Relaxed structures from a DFT study of the reaction PH3(g) → PH2* + H* (dissociative adsorption) at neighbouring atoms of two dimers in one row (bare Ge and bare Ge) on clean Si(001)-2×1

They can include metastable forms and reference structures, such as a clean host or a free molecule. Learned potentials proposed many of the starting structures, and made any amorphous part.

A slab (Ge2H35PSi110), relaxed in r2SCAN+rVV10 with the first 64 atoms held:
148
Lattice="15.3748 0 0 0 15.3748 0 0 0 25" pbc="T T F"
H 1.922 0.789 6
H 5.766 0.789 6
H 9.609 0.789 6
H 13.453 0.789 6
H 1.922 3.055 6
H 5.766 3.055 6
H 9.609 3.055 6
H 13.453 3.055 6
H 1.922 4.633 6
H 5.766 4.633 6
H 9.609 4.633 6
H 13.453 4.633 6
H 1.922 6.899 6
H 5.766 6.899 6
H 9.609 6.899 6
H 13.453 6.899 6
H 1.922 8.476 6
H 5.766 8.476 6
H 9.609 8.476 6
H 13.453 8.476 6
H 1.922 10.742 6
H 5.766 10.742 6
H 9.609 10.742 6
H 13.453 10.742 6
H 1.922 12.32 6
H 5.766 12.32 6
H 9.609 12.32 6
H 13.453 12.32 6
H 1.922 14.586 6
H 5.766 14.586 6
H 9.609 14.586 6
H 13.453 14.586 6
Si 1.922 1.922 6.968
Si 5.766 1.922 6.968
Si 9.609 1.922 6.968
Si 13.453 1.922 6.968
Si 1.922 5.766 6.968
Si 5.766 5.766 6.968
Si 9.609 5.766 6.968
Si 13.453 5.766 6.968
Si 1.922 9.609 6.968
Si 5.766 9.609 6.968
Si 9.609 9.609 6.968
Si 13.453 9.609 6.968
Si 1.922 13.453 6.968
Si 5.766 13.453 6.968
Si 9.609 13.453 6.968
Si 13.453 13.453 6.968
Si 0 1.922 8.327
Si 3.844 1.922 8.327
Si 7.687 1.922 8.327
Si 11.531 1.922 8.327
Si 0 5.766 8.327
Si 3.844 5.766 8.327
Si 7.687 5.766 8.327
Si 11.531 5.766 8.327
Si 0 9.609 8.327
Si 3.844 9.609 8.327
Si 7.687 9.609 8.327
Si 11.531 9.609 8.327
Si 0 13.453 8.327
Si 3.844 13.453 8.327
Si 7.687 13.453 8.327
Si 11.531 13.453 8.327
Si 3.901 0.003 9.676
Si 7.671 0.001 9.685
Si 11.587 0 9.686
Si 15.354 0.001 9.686
Si 3.862 3.843 9.685
Si 7.628 3.845 9.685
Si 11.545 3.842 9.686
Si 15.315 3.842 9.678
Si 3.904 7.685 9.678
Si 7.668 7.688 9.686
Si 11.58 7.689 9.688
Si 15.357 7.687 9.684
Si 3.864 11.532 9.684
Si 7.642 11.528 9.69
Si 11.554 11.53 9.684
Si 15.317 11.533 9.678
Si 1.95 0.001 10.939
Si 1.892 3.843 10.939
Si 1.952 7.686 10.939
Si 1.895 11.532 10.939
Si 9.582 3.845 10.953
Si 9.627 7.694 10.96
Si 9.6 11.514 10.959
Si 9.634 15.368 10.954
Si 5.785 0.012 11.126
Si 13.476 -0.001 11.144
Si 5.738 3.846 11.142
Si 13.43 3.834 11.13
Si 5.786 7.68 11.136
Si 13.476 7.688 11.135
Si 5.745 11.531 11.135
Si 13.435 11.539 11.135
Si 1.92 1.922 12.267
Si 9.605 1.919 12.282
Si 1.923 5.765 12.266
Si 9.572 5.77 12.272
Si 1.924 9.609 12.264
Si 9.606 9.605 12.3
Si 9.638 13.439 12.267
Si 1.921 13.454 12.266
Si 5.763 1.923 12.55
Si 13.472 5.756 12.527
Si 5.753 9.606 12.535
Si 13.47 9.613 12.533
Si 5.744 13.468 12.522
Si 13.451 1.923 12.552
Si 5.77 5.762 12.556
Si 13.449 13.456 12.554
Si 7.78 13.454 13.737
Si 3.735 1.817 13.802
Si 11.426 1.816 13.815
Si 0.106 2.028 13.804
Si 7.782 2.045 13.819
Si 0.11 5.653 13.802
Si 7.8 5.678 13.799
Si 11.441 5.795 13.757
Si 3.739 5.873 13.8
Si 3.737 9.501 13.798
Si 7.778 9.609 13.769
Si 11.453 9.611 13.784
Si 0.111 9.719 13.798
Si 0.105 13.347 13.799
Si 11.42 13.523 13.801
Si 3.735 13.568 13.801
Si 0.991 -0.001 14.537
Si 8.715 0.05 14.533
Si 2.851 3.846 14.537
Si 10.492 3.819 14.542
Si 0.988 7.687 14.533
Si 2.857 11.533 14.531
Si 10.854 11.554 14.937
Ge 8.351 7.659 15.024
Si 10.795 7.691 14.961
Ge 8.413 11.542 15.038
Si 10.927 15.361 15.24
Si 3.216 0.004 15.265
Si 0.627 3.841 15.265
Si 8.276 3.861 15.257
Si 3.212 7.687 15.257
Si 0.635 11.533 15.256
H 7.834 7.675 16.467
H 6.257 11.8 16.812
P 7.578 11.455 17.216
H 7.919 12.804 17.504

A slab (Ge2H35PSi110), relaxed in r2SCAN+rVV10 with the first 64 atoms held:
148
Lattice="15.3748 0 0 0 15.3748 0 0 0 25" pbc="T T F"
H 1.922 0.789 6
H 5.766 0.789 6
H 9.609 0.789 6
H 13.453 0.789 6
H 1.922 3.055 6
H 5.766 3.055 6
H 9.609 3.055 6
H 13.453 3.055 6
H 1.922 4.633 6
H 5.766 4.633 6
H 9.609 4.633 6
H 13.453 4.633 6
H 1.922 6.899 6
H 5.766 6.899 6
H 9.609 6.899 6
H 13.453 6.899 6
H 1.922 8.476 6
H 5.766 8.476 6
H 9.609 8.476 6
H 13.453 8.476 6
H 1.922 10.742 6
H 5.766 10.742 6
H 9.609 10.742 6
H 13.453 10.742 6
H 1.922 12.32 6
H 5.766 12.32 6
H 9.609 12.32 6
H 13.453 12.32 6
H 1.922 14.586 6
H 5.766 14.586 6
H 9.609 14.586 6
H 13.453 14.586 6
Si 1.922 1.922 6.968
Si 5.766 1.922 6.968
Si 9.609 1.922 6.968
Si 13.453 1.922 6.968
Si 1.922 5.766 6.968
Si 5.766 5.766 6.968
Si 9.609 5.766 6.968
Si 13.453 5.766 6.968
Si 1.922 9.609 6.968
Si 5.766 9.609 6.968
Si 9.609 9.609 6.968
Si 13.453 9.609 6.968
Si 1.922 13.453 6.968
Si 5.766 13.453 6.968
Si 9.609 13.453 6.968
Si 13.453 13.453 6.968
Si 0 1.922 8.327
Si 3.844 1.922 8.327
Si 7.687 1.922 8.327
Si 11.531 1.922 8.327
Si 0 5.766 8.327
Si 3.844 5.766 8.327
Si 7.687 5.766 8.327
Si 11.531 5.766 8.327
Si 0 9.609 8.327
Si 3.844 9.609 8.327
Si 7.687 9.609 8.327
Si 11.531 9.609 8.327
Si 0 13.453 8.327
Si 3.844 13.453 8.327
Si 7.687 13.453 8.327
Si 11.531 13.453 8.327
Si 3.901 0.001 9.682
Si 7.671 -0.001 9.688
Si 15.357 0.002 9.682
Si 3.859 3.843 9.683
Si 7.623 3.844 9.683
Si 11.55 3.844 9.685
Si 15.315 3.843 9.682
Si 3.903 7.687 9.684
Si 7.672 7.688 9.69
Si 11.592 7.689 9.687
Si 15.357 7.685 9.682
Si 3.858 11.531 9.682
Si 7.624 11.53 9.68
Si 11.552 11.531 9.684
Si 15.313 11.531 9.677
Si 11.594 15.373 9.685
Si 1.945 0.001 10.943
Si 1.894 3.844 10.944
Si 9.58 3.844 10.941
Si 1.946 7.687 10.943
Si 1.89 11.531 10.937
Si 9.581 11.53 10.936
Si 9.639 7.695 10.956
Si 9.641 15.367 10.95
Si 5.788 0.003 11.136
Si 5.734 3.842 11.14
Si 13.429 3.842 11.14
Si 5.791 7.684 11.141
Si 13.484 7.689 11.141
Si 5.737 11.532 11.134
Si 13.431 11.532 11.136
Si 13.484 15.373 11.14
Si 1.923 1.923 12.271
Si 9.611 1.921 12.268
Si 1.922 5.765 12.269
Si 9.613 5.765 12.275
Si 1.919 9.607 12.258
Si 9.609 9.625 12.283
Si 9.607 13.438 12.277
Si 1.919 13.456 12.257
Si 5.762 1.923 12.55
Si 13.461 1.92 12.547
Si 13.461 5.764 12.546
Si 5.758 9.61 12.54
Si 13.473 9.614 12.544
Si 5.759 13.457 12.538
Si 13.473 13.45 12.545
Si 5.761 5.759 12.552
Si 3.738 1.816 13.81
Si 11.433 1.816 13.797
Si 0.11 2.025 13.806
Si 7.791 2.027 13.801
Si 7.79 5.619 13.795
Si 0.11 5.66 13.805
Si 3.735 5.871 13.809
Si 11.439 5.878 13.805
Si 3.714 9.518 13.759
Si 11.449 9.511 13.803
Si 0.121 9.735 13.809
Si 7.777 9.743 13.793
Si 0.121 13.327 13.81
Si 7.778 13.357 13.797
Si 3.715 13.545 13.758
Si 11.443 13.547 13.796
Si 8.676 -0.001 14.513
Si 2.841 3.843 14.542
Si 10.556 3.846 14.535
Si 0.99 7.698 14.522
Si 0.993 15.363 14.522
Ge 8.657 7.685 14.597
Si 10.575 11.529 14.564
Si 2.979 11.532 14.755
Si 3.215 7.707 15.233
Si 3.217 15.355 15.234
Si 10.898 15.368 15.241
Si 0.618 3.843 15.265
Si 8.332 3.828 15.258
Si 10.964 7.695 15.28
Si 0.62 11.531 15.319
Ge 8.272 11.545 15.389
P 4.025 11.533 16.793
H 5.438 11.542 16.751
H 3.755 10.429 17.622
H 3.74 12.625 17.633

A slab (Ge2H35PSi110), relaxed in r2SCAN+rVV10 with the first 64 atoms held:
148
Lattice="15.3748 0 0 0 15.3748 0 0 0 25" pbc="T T F"
H 1.922 0.789 6
H 5.766 0.789 6
H 9.609 0.789 6
H 13.453 0.789 6
H 1.922 3.055 6
H 5.766 3.055 6
H 9.609 3.055 6
H 13.453 3.055 6
H 1.922 4.633 6
H 5.766 4.633 6
H 9.609 4.633 6
H 13.453 4.633 6
H 1.922 6.899 6
H 5.766 6.899 6
H 9.609 6.899 6
H 13.453 6.899 6
H 1.922 8.476 6
H 5.766 8.476 6
H 9.609 8.476 6
H 13.453 8.476 6
H 1.922 10.742 6
H 5.766 10.742 6
H 9.609 10.742 6
H 13.453 10.742 6
H 1.922 12.32 6
H 5.766 12.32 6
H 9.609 12.32 6
H 13.453 12.32 6
H 1.922 14.586 6
H 5.766 14.586 6
H 9.609 14.586 6
H 13.453 14.586 6
Si 1.922 1.922 6.968
Si 5.766 1.922 6.968
Si 9.609 1.922 6.968
Si 13.453 1.922 6.968
Si 1.922 5.766 6.968
Si 5.766 5.766 6.968
Si 9.609 5.766 6.968
Si 13.453 5.766 6.968
Si 1.922 9.609 6.968
Si 5.766 9.609 6.968
Si 9.609 9.609 6.968
Si 13.453 9.609 6.968
Si 1.922 13.453 6.968
Si 5.766 13.453 6.968
Si 9.609 13.453 6.968
Si 13.453 13.453 6.968
Si 0 1.922 8.327
Si 3.844 1.922 8.327
Si 7.687 1.922 8.327
Si 11.531 1.922 8.327
Si 0 5.766 8.327
Si 3.844 5.766 8.327
Si 7.687 5.766 8.327
Si 11.531 5.766 8.327
Si 0 9.609 8.327
Si 3.844 9.609 8.327
Si 7.687 9.609 8.327
Si 11.531 9.609 8.327
Si 0 13.453 8.327
Si 3.844 13.453 8.327
Si 7.687 13.453 8.327
Si 11.531 13.453 8.327
Si 3.901 0.001 9.682
Si 7.671 -0.001 9.688
Si 15.357 0.002 9.682
Si 3.86 3.843 9.683
Si 7.624 3.844 9.683
Si 11.549 3.844 9.685
Si 15.315 3.843 9.682
Si 3.903 7.687 9.684
Si 7.672 7.688 9.689
Si 11.592 7.689 9.687
Si 15.357 7.685 9.682
Si 3.858 11.532 9.682
Si 7.624 11.53 9.68
Si 11.551 11.531 9.684
Si 15.313 11.531 9.678
Si 11.594 15.373 9.685
Si 1.945 0.001 10.943
Si 1.895 3.844 10.943
Si 9.58 3.844 10.941
Si 1.945 7.687 10.943
Si 1.89 11.531 10.937
Si 9.58 11.53 10.936
Si 9.641 15.367 10.949
Si 9.639 7.695 10.955
Si 5.789 0.004 11.137
Si 5.735 3.842 11.14
Si 13.428 3.842 11.139
Si 5.791 7.684 11.142
Si 13.484 7.689 11.14
Si 5.737 11.532 11.135
Si 13.431 11.532 11.136
Si 13.484 15.373 11.14
Si 1.923 1.923 12.271
Si 9.611 1.921 12.269
Si 1.922 5.765 12.269
Si 9.613 5.765 12.275
Si 1.919 9.607 12.258
Si 9.609 9.624 12.284
Si 9.607 13.439 12.277
Si 1.919 13.456 12.258
Si 13.46 1.92 12.546
Si 13.46 5.764 12.546
Si 5.758 9.61 12.541
Si 13.473 9.614 12.543
Si 5.759 13.457 12.539
Si 13.472 13.451 12.545
Si 5.763 1.923 12.551
Si 5.761 5.759 12.553
Si 3.738 1.817 13.81
Si 11.432 1.815 13.798
Si 0.11 2.025 13.805
Si 7.792 2.027 13.801
Si 7.791 5.619 13.797
Si 0.11 5.659 13.804
Si 3.735 5.871 13.809
Si 11.439 5.879 13.805
Si 3.714 9.519 13.76
Si 11.449 9.51 13.803
Si 0.12 9.735 13.809
Si 7.778 9.742 13.794
Si 0.12 13.327 13.81
Si 7.779 13.357 13.798
Si 3.715 13.545 13.758
Si 11.442 13.548 13.797
Si 8.68 0 14.513
Si 2.84 3.843 14.543
Si 10.556 3.846 14.535
Si 0.988 7.698 14.523
Si 0.993 15.363 14.522
Ge 8.66 7.685 14.599
Si 10.576 11.529 14.564
Si 2.978 11.532 14.756
Si 3.213 7.707 15.232
Si 3.216 15.355 15.233
Si 10.901 15.368 15.248
Si 0.616 3.843 15.266
Si 8.332 3.828 15.26
Si 10.97 7.694 15.285
Si 0.618 11.531 15.321
Ge 8.274 11.545 15.39
P 4.021 11.537 16.795
H 5.433 11.539 16.755
H 3.744 10.441 17.632
H 3.74 12.636 17.628

A slab (Ge2H35PSi110), relaxed in r2SCAN+rVV10 with the first 64 atoms held:
148
Lattice="15.3748 0 0 0 15.3748 0 0 0 25" pbc="T T F"
H 1.922 0.789 6
H 5.766 0.789 6
H 9.609 0.789 6
H 13.453 0.789 6
H 1.922 3.055 6
H 5.766 3.055 6
H 9.609 3.055 6
H 13.453 3.055 6
H 1.922 4.633 6
H 5.766 4.633 6
H 9.609 4.633 6
H 13.453 4.633 6
H 1.922 6.899 6
H 5.766 6.899 6
H 9.609 6.899 6
H 13.453 6.899 6
H 1.922 8.476 6
H 5.766 8.476 6
H 9.609 8.476 6
H 13.453 8.476 6
H 1.922 10.742 6
H 5.766 10.742 6
H 9.609 10.742 6
H 13.453 10.742 6
H 1.922 12.32 6
H 5.766 12.32 6
H 9.609 12.32 6
H 13.453 12.32 6
H 1.922 14.586 6
H 5.766 14.586 6
H 9.609 14.586 6
H 13.453 14.586 6
Si 1.922 1.922 6.968
Si 5.766 1.922 6.968
Si 9.609 1.922 6.968
Si 13.453 1.922 6.968
Si 1.922 5.766 6.968
Si 5.766 5.766 6.968
Si 9.609 5.766 6.968
Si 13.453 5.766 6.968
Si 1.922 9.609 6.968
Si 5.766 9.609 6.968
Si 9.609 9.609 6.968
Si 13.453 9.609 6.968
Si 1.922 13.453 6.968
Si 5.766 13.453 6.968
Si 9.609 13.453 6.968
Si 13.453 13.453 6.968
Si 0 1.922 8.327
Si 3.844 1.922 8.327
Si 7.687 1.922 8.327
Si 11.531 1.922 8.327
Si 0 5.766 8.327
Si 3.844 5.766 8.327
Si 7.687 5.766 8.327
Si 11.531 5.766 8.327
Si 0 9.609 8.327
Si 3.844 9.609 8.327
Si 7.687 9.609 8.327
Si 11.531 9.609 8.327
Si 0 13.453 8.327
Si 3.844 13.453 8.327
Si 7.687 13.453 8.327
Si 11.531 13.453 8.327
Si 3.907 0.001 9.679
Si 7.674 -0.001 9.686
Si 11.59 -0.001 9.687
Si 15.355 0 9.686
Si 3.858 3.843 9.683
Si 7.63 3.845 9.684
Si 11.551 3.841 9.684
Si 15.309 3.844 9.683
Si 3.908 7.687 9.679
Si 7.675 7.689 9.686
Si 11.591 7.689 9.685
Si 15.354 7.687 9.684
Si 3.86 11.531 9.683
Si 7.63 11.53 9.683
Si 11.552 11.533 9.684
Si 15.311 11.531 9.682
Si 1.952 0.001 10.937
Si 1.889 3.844 10.941
Si 9.588 3.844 10.944
Si 1.952 7.687 10.934
Si 1.89 11.53 10.941
Si 9.588 11.529 10.943
Si 9.64 7.695 10.953
Si 9.637 15.368 10.955
Si 5.792 0.002 11.134
Si 13.478 0.001 11.144
Si 5.736 3.842 11.133
Si 13.424 3.844 11.145
Si 5.793 7.686 11.134
Si 13.479 7.687 11.142
Si 5.737 11.533 11.134
Si 13.427 11.531 11.142
Si 1.92 1.921 12.266
Si 9.605 1.922 12.274
Si 1.919 5.769 12.265
Si 9.611 5.762 12.265
Si 1.92 9.605 12.265
Si 9.603 9.624 12.277
Si 9.601 13.441 12.281
Si 1.921 13.454 12.265
Si 5.765 1.923 12.542
Si 5.765 5.762 12.538
Si 5.767 9.609 12.535
Si 13.443 9.609 12.549
Si 5.765 13.458 12.538
Si 13.446 1.921 12.554
Si 13.439 5.766 12.553
Si 13.45 13.453 12.551
Si 3.74 1.815 13.797
Si 11.417 1.818 13.811
Si 0.104 2.024 13.803
Si 7.783 2.031 13.805
Si 7.806 5.639 13.751
Si 0.1 5.662 13.801
Si 3.741 5.872 13.793
Si 11.415 5.893 13.817
Si 3.743 9.502 13.79
Si 11.424 9.49 13.818
Si 0.102 9.711 13.8
Si 7.795 9.734 13.764
Si 0.106 13.349 13.802
Si 7.776 13.354 13.806
Si 11.425 13.543 13.809
Si 3.742 13.565 13.794
Si 1 0 14.536
Si 8.66 0.001 14.525
Si 2.857 3.844 14.53
Si 10.534 3.856 14.525
Si 0.987 7.686 14.546
Si 2.865 11.533 14.525
Si 10.544 11.516 14.544
Ge 8.531 7.687 14.785
Si 0.634 3.844 15.25
Si 8.307 3.853 15.237
Si 0.645 11.529 15.247
Si 10.88 15.368 15.25
Si 3.226 0.001 15.259
Si 3.225 7.688 15.256
Si 10.958 7.691 15.342
Ge 8.255 11.529 15.376
H 5.979 7.663 16.8
P 7.391 7.663 16.883
H 7.635 6.555 17.715
H 7.632 8.741 17.753
